Relaxed crystal structures

IrSnSb (P2/m), relaxed in r2SCAN:
{"group": "P2/m", "cell": {"a": 5.679, "b": 3.635, "c": 6.655, "beta": 90.96}, "sites": [["Ir", "1a", 0, 0, 0], ["Ir", "1h", 0.5, 0.5, 0.5], ["Sn", "2m", 0.2097, 0, 0.6451], ["Sb", "2n", 0.3007, 0.5, 0.1384]]}

IrGaSn (F-43m), relaxed in PBEsol:
{"group": "F-43m", "cell": {"a": 6.122}, "sites": [["Ga", "4b", 0.5, 0.5, 0.5], ["Sn", "4a", 0, 0, 0], ["Ir", "4c", 0.25, 0.25, 0.25]]}

IrGaSn (P4/nmm), relaxed in r2SCAN:
{"group": "P4/nmm", "origin": 2, "cell": {"a": 4.382, "c": 6.003}, "sites": [["Ga", "2a", 0.75, 0.25, 0], ["Sn", "2b", 0.75, 0.25, 0.5], ["Ir", "2c", 0.25, 0.25, 0.231]]}

IrGaSn (Cmce), relaxed in r2SCAN:
{"group": "Cmce", "cell": {"a": 11.888, "b": 6.119, "c": 6.123}, "sites": [["Ir", "8d", 0.1274, 0, 0], ["Ga", "8e", 0.25, 0.2456, 0.25], ["Sn", "8f", 0, 0.3375, 0.1626]]}

PtSnSb (P213), relaxed in PBEsol:
{"group": "P2_13", "cell": {"a": 6.488}, "sites": [["Pt", "4a", -0.0035, -0.0035, -0.0035], ["Sn", "4a", 0.6295, 0.6295, 0.6295], ["Sb", "4a", 0.3735, 0.3735, 0.3735]]}

IrInSn (P4/nmm), relaxed in PBEsol:
{"group": "P4/nmm", "origin": 2, "cell": {"a": 4.488, "c": 6.297}, "sites": [["In", "2a", 0.75, 0.25, 0], ["Sn", "2b", 0.75, 0.25, 0.5], ["Ir", "2c", 0.25, 0.25, 0.265]]}

MgIrSn (P4/nmm), relaxed in r2SCAN:
{"group": "P4/nmm", "origin": 2, "cell": {"a": 4.519, "c": 6.128}, "sites": [["Mg", "2a", 0.75, 0.25, 0], ["Sn", "2b", 0.75, 0.25, 0.5], ["Ir", "2c", 0.25, 0.25, 0.2691]]}
